Relaxed structures from a DFT study of these cases:
- an inhibitor layer of butanethiol (bound by BuSH + OH* → C4H9S* + H2O) on hydroxylated hexagonal La2O3(0001), with 10.0 OH per nm²
- a full inhibitor layer of butanethiol (bound by BuSH + OH* → C4H9S* + H2O) on hydroxylated hexagonal La2O3(0001), with 10.0 OH per nm²

They can include metastable forms and reference structures, such as a clean host or a free molecule. Learned potentials proposed many of the starting structures, and made any amorphous part.

A slab (H12La36O60), relaxed in r2SCAN+rVV10 with the first 45 atoms held:
108
Lattice="11.7859 0 0 -5.893 10.2069 0 0 0 32.5" pbc="T T F"
O 1.963 1.134 6
O 5.891 1.134 6
O 9.82 1.134 6
O -0.001 4.536 6
O 3.927 4.536 6
O 7.856 4.536 6
O -1.966 7.938 6
O 1.963 7.938 6
O 5.891 7.938 6
La -0.001 2.267 6.603
La 3.928 2.267 6.603
La 7.856 2.267 6.603
La -1.965 5.67 6.603
La 1.963 5.67 6.603
La 5.892 5.67 6.603
La -3.93 9.072 6.603
La -0.001 9.072 6.603
La 3.928 9.072 6.603
O 3.926 0 8.106
O 7.855 0 8.106
O 11.784 0 8.106
O 1.962 3.402 8.106
O 5.891 3.402 8.106
O 9.82 3.402 8.106
O -0.002 6.805 8.106
O 3.926 6.805 8.106
O 7.855 6.805 8.106
La 1.96 1.131 9.585
La 5.888 1.131 9.585
La 9.817 1.131 9.585
La -0.005 4.533 9.585
La 3.924 4.533 9.585
La 7.853 4.533 9.585
La -1.969 7.936 9.585
La 1.96 7.936 9.585
La 5.888 7.936 9.585
O -0.004 2.265 10.241
O 3.924 2.265 10.241
O 7.853 2.265 10.241
O -1.968 5.668 10.241
O 1.96 5.668 10.241
O 5.889 5.668 10.241
O -3.933 9.07 10.241
O -0.004 9.07 10.241
O 3.924 9.07 10.241
O 5.881 1.046 12.013
O 1.893 1.165 12.041
O 9.884 1.177 12.045
O 5.882 7.933 11.961
O 3.973 4.574 12.098
O 7.776 4.572 12.081
O -1.91 7.88 12.118
O 1.944 7.903 12.134
O 0.003 4.564 12.269
La 3.909 2.219 12.672
La 7.85 2.222 12.684
La -2.067 5.634 12.747
La 5.886 5.784 12.739
La -3.963 9.076 12.737
La 0.001 9.07 12.664
La -0.008 2.246 12.792
La 2.049 5.642 12.766
La 3.991 9.11 12.752
O 5.843 2.779 14.207
O 6.051 9.864 14.234
O 2.5 3.201 14.326
O 9.18 3.262 14.339
O -4.033 7.133 14.284
O 4.033 7.315 14.338
O 3.654 0.122 14.395
O 8.127 0.253 14.412
H 5.871 3.652 14.675
O 0.058 8.641 15.008
O -1.653 5.863 15.116
O 5.831 5.195 15.236
O 1.757 5.804 15.172
O -0.109 2.353 15.311
La 5.881 0.775 15.745
La 1.921 1.292 15.68
La 8.06 4.735 15.804
La 5.918 7.822 15.761
La 9.609 1.426 15.865
La 3.688 4.546 15.908
La -2.03 8.022 15.884
La 2.119 7.992 15.905
La -0.002 4.612 16.134
O 4.139 2.234 16.736
O 7.368 2.532 16.703
O -4.144 9.381 16.842
O 4.361 9.444 16.763
O 3.886 6.603 17.263
O 7.93 6.616 17.285
O 0.026 6.923 17.319
O 1.778 3.527 17.389
O -1.914 3.613 17.373
O 1.712 9.982 17.393
O -1.315 9.767 17.524
H 4.106 1.798 17.598
H 7.486 2.335 17.638
H 3.909 9.371 17.61
H -3.719 9.348 17.706
H -0.643 9.236 17.969
H 3.92 6.678 18.22
H -3.875 6.857 18.214
H 2.112 3.308 18.261
H 9.651 3.663 18.306
H 0.04 6.93 18.28
H 1.338 10.03 18.277

A slab (C24H60La36O54S6), relaxed in r2SCAN+rVV10 with the first 45 atoms held:
180
Lattice="11.7859 0 0 -5.893 10.2069 0 0 0 32.5" pbc="T T F"
O 1.963 1.134 6
O 5.891 1.134 6
O 9.82 1.134 6
O -0.001 4.536 6
O 3.927 4.536 6
O 7.856 4.536 6
O -1.966 7.938 6
O 1.963 7.938 6
O 5.891 7.938 6
La -0.001 2.267 6.603
La 3.928 2.267 6.603
La 7.856 2.267 6.603
La -1.965 5.67 6.603
La 1.963 5.67 6.603
La 5.892 5.67 6.603
La -3.93 9.072 6.603
La -0.001 9.072 6.603
La 3.928 9.072 6.603
O 3.926 0 8.106
O 7.855 0 8.106
O 11.784 0 8.106
O 1.962 3.402 8.106
O 5.891 3.402 8.106
O 9.82 3.402 8.106
O -0.002 6.805 8.106
O 3.926 6.805 8.106
O 7.855 6.805 8.106
La 1.96 1.131 9.585
La 5.888 1.131 9.585
La 9.817 1.131 9.585
La -0.005 4.533 9.585
La 3.924 4.533 9.585
La 7.853 4.533 9.585
La -1.969 7.936 9.585
La 1.96 7.936 9.585
La 5.888 7.936 9.585
O -0.004 2.265 10.241
O 3.924 2.265 10.241
O 7.853 2.265 10.241
O -1.968 5.668 10.241
O 1.96 5.668 10.241
O 5.889 5.668 10.241
O -3.933 9.07 10.241
O -0.004 9.07 10.241
O 3.924 9.07 10.241
O 5.898 1.06 12.023
O 1.893 1.177 12.028
O 9.871 1.163 12.032
O 5.882 7.902 11.958
O 3.967 4.59 12.075
O 7.808 4.565 12.081
O -1.917 7.911 12.115
O 1.914 7.892 12.119
O 0.001 4.555 12.313
La 3.898 2.244 12.665
La 7.883 2.232 12.684
La -2.048 5.657 12.743
La 5.898 5.748 12.708
La -3.995 9.106 12.718
La 0.003 9.083 12.659
La 3.976 9.095 12.741
La -0.015 2.198 12.844
La 2.04 5.644 12.772
O 5.873 2.868 14.094
O 5.889 9.912 14.055
O 2.483 3.306 14.324
O 9.325 3.271 14.337
O -4.001 7.169 14.269
O 3.685 0.238 14.351
O 8.125 0.178 14.424
O 3.97 7.185 14.35
H 5.898 3.673 14.664
O 0.033 8.675 15.044
O -1.671 5.904 15.121
O 5.913 5.234 15.232
O 1.665 5.897 15.225
O 0.002 2.274 15.444
La 5.846 0.846 15.658
La 5.92 7.801 15.677
La 2.117 1.395 15.821
La 3.727 4.744 15.824
La 8.116 4.721 15.783
La -2.09 8.107 15.847
La 9.688 1.325 15.87
La 2.073 8.071 15.926
La -0.031 4.569 16.021
O 4.312 2.502 16.534
O 7.459 2.519 16.465
O 4.215 9.271 16.649
O -4.31 9.411 16.642
O -1.681 10.055 17.291
H 7.486 2.387 17.426
H 4.252 2.333 17.482
H 4.191 9.179 17.611
H -4.006 9.339 17.554
S -0.049 7 17.757
S 7.955 6.606 17.884
S -1.748 3.359 18.049
S 1.909 3.668 18.022
S 4.223 6.721 18.004
H -1.072 9.909 18.027
S 7.528 0.215 18.06
H 4.59 4.323 18.275
H 0.706 1.606 18.426
H 2.472 1.362 18.627
C 1.631 2.049 18.825
C 4.876 5.229 18.827
H 5.966 5.298 18.776
H 2.281 8.314 19.071
H 6.665 8.107 19.246
H 8.182 2.57 19.359
H 8.35 4.341 19.435
C -4.136 7.641 19.362
H -3.374 8.429 19.386
C 1.885 9.262 19.446
C 8.895 3.395 19.474
H -1.479 6.188 19.451
C -0.581 6.81 19.487
H -0.878 7.796 19.863
H 0.91 9.046 19.887
H 3.775 10.109 20.04
H 0.601 5.14 20.099
C 1.489 2.226 20.328
H 4.614 2.9 20.275
H 3.315 5.004 20.286
C 4.409 5.039 20.259
H 1.43 6.666 20.258
C 0.459 6.182 20.399
H 0.644 2.893 20.518
C 2.82 9.823 20.502
H 6.953 6.04 20.611
H 0.368 0.433 20.734
H 2.381 2.736 20.706
H 6.083 3.753 20.683
C 7.694 6.843 20.657
H 2.107 0.225 20.8
H 10.159 2.294 20.821
C 9.627 3.252 20.8
C 4.999 3.758 20.843
H -3.115 6.36 20.754
H 8.288 0.54 20.911
H -1.395 4.033 20.875
H 4.717 5.903 20.862
C 1.297 0.912 21.069
H 3.601 7.955 21.218
C 3.064 8.82 21.624
H 6.468 8.219 21.768
H 7.931 2.546 21.925
H 8.124 4.285 21.94
C 0.054 6.27 21.867
C -4.355 7.708 21.883
H -3.595 8.495 21.941
C 8.681 3.344 21.993
H -0.958 5.865 21.996
H 2.1 8.44 21.98
H -0.008 7.324 22.164
C 4.698 3.579 22.324
H 3.622 3.549 22.508
H 1.06 4.466 22.522
H 4.779 9.854 22.459
C 1.273 1.114 22.578
H 5.135 2.657 22.716
H 2.039 5.925 22.664
C 1.025 5.53 22.777
C 3.83 9.426 22.791
H 2.215 1.548 22.923
H 0.47 1.798 22.866
H 5.101 4.411 22.907
H 1.122 0.176 23.114
H 6.677 6.115 23.147
C 7.437 6.9 23.173
H 9.145 0.024 23.253
C 9.408 3.256 23.327
H -3.381 6.415 23.327
H 9.928 2.301 23.429
H -1.629 4.047 23.418
H 4.048 8.685 23.563
H 0.745 5.613 23.829
H 7.238 7.53 24.042
H 8.716 3.353 24.167
